Relaxed structures: P-3m1 CaCd2P2(10-11) on P-3m1 La2O2Se(01-11)

1 cell of CaCd2P2(10-11) on 1 of La2O2Se(01-11), with [1-210] along [2-1-10]; the film is strained by +0.6% and −4.8% in the plane and +1.8% along its normal. The learned potential PET-MAD placed the film on the substrate, for up to three pairs of terminations. DFT then relaxed up to 6 Å on each side of the interface, with the rest of the substrate held and the rest of the film rigid, and the same atoms of each slab alone.

The interface (7 Ca, 14 Cd, 12 La, 12 O, 14 P and 6 Se atoms), relaxed in r2SCAN+rVV10:
65
Lattice="4.074 0 0 2.037 7.9754 0 0 0 53.76" pbc="T T F"
O 4.071 3.3 6.751
Se 2.035 7.755 7.235
La 2.031 2.239 7.275
La 4.072 5.404 7.661
O 2.037 4.385 8.429
O 2.035 1.717 9.618
La 4.07 0.635 10.371
Se 4.072 6.25 10.566
La 2.036 3.863 10.733
O 4.074 2.789 11.456
O 4.074 0.161 12.783
La 4.074 7.051 13.559
Se 2.037 4.683 13.702
La 4.074 2.314 13.845
O 2.037 1.228 14.621
O 4.074 6.576 15.947
La 2.037 5.49 16.723
Se 4.074 3.122 16.866
La 2.037 0.753 17.009
O 2.037 7.643 17.785
O 2.036 4.999 19.096
La 4.074 3.914 19.895
Se 2.037 1.575 20.082
La 2.036 7.152 20.149
O 4.074 6.072 20.93
O 4.073 3.453 22.309
Se 4.073 0.063 23.049
La 2.036 2.455 23.147
La 4.073 5.627 23.346
O 2.036 4.591 24.071
Cd 4.072 0.014 25.694
P 4.072 6.604 26.296
P 4.072 2.502 26.448
Ca 2.036 4.571 26.413
Cd 2.035 1.307 27.533
Cd 4.071 6.27 28.804
P 2.034 4.869 29.5
Ca 4.071 2.84 29.804
P 2.033 0.765 30.078
Cd 2.033 7.352 30.84
Cd 2.034 4.534 32.051
P 4.072 3.173 32.802
Ca 2.034 1.085 33.112
P 2.033 6.972 33.424
Cd 4.07 5.611 34.173
Cd 4.072 2.794 35.384
P 2.035 1.433 36.135
Ca 2.034 7.32 36.445
P 4.07 5.232 36.757
Cd 2.033 3.87 37.506
Cd 2.034 1.053 38.717
P 2.035 7.668 39.468
Ca 4.071 5.579 39.778
P 2.033 3.491 40.09
Cd 4.07 2.13 40.839
Cd 2.034 7.288 42.05
P 4.071 5.897 42.744
Ca 2.034 3.8 43.076
P 4.071 1.715 43.407
Cd 2.034 0.316 44.221
Cd 4.072 5.33 45.241
P 2.034 4.146 46.232
Ca 4.071 2.095 46.352
P 2.035 0.072 46.812
Cd 2.035 6.594 47.06

The strained slab of P-3m1 CaCd2P2(10-11) alone (7 Ca, 14 Cd and 14 P atoms), relaxed in r2SCAN+rVV10:
35
Lattice="4.074 0 0 2.037 7.9754 0 0 0 34.56" pbc="T T F"
Cd 4.069 0.04 6.659
P 4.069 6.553 6.894
Ca 2.033 4.54 7.366
P 4.07 2.481 7.466
Cd 2.033 1.319 8.477
Cd 4.069 6.337 9.496
P 2.033 4.932 10.306
Ca 4.069 2.853 10.646
P 2.031 0.756 10.974
Cd 2.031 7.338 11.675
Cd 2.033 4.521 12.886
P 4.071 3.16 13.637
Ca 2.032 1.072 13.946
P 2.032 6.959 14.259
Cd 4.068 5.598 15.008
Cd 4.07 2.78 16.219
P 2.034 1.42 16.97
Ca 2.032 7.307 17.28
P 4.069 5.219 17.592
Cd 2.031 3.857 18.341
Cd 2.033 1.04 19.552
P 2.034 7.654 20.303
Ca 4.069 5.566 20.612
P 2.031 3.478 20.925
Cd 4.068 2.117 21.674
Cd 2.033 7.275 22.885
P 4.069 5.884 23.578
Ca 2.032 3.787 23.911
P 4.069 1.702 24.241
Cd 2.033 0.303 25.056
Cd 4.07 5.316 26.076
P 2.032 4.133 27.066
Ca 4.069 2.082 27.186
P 2.033 0.059 27.647
Cd 2.034 6.581 27.895
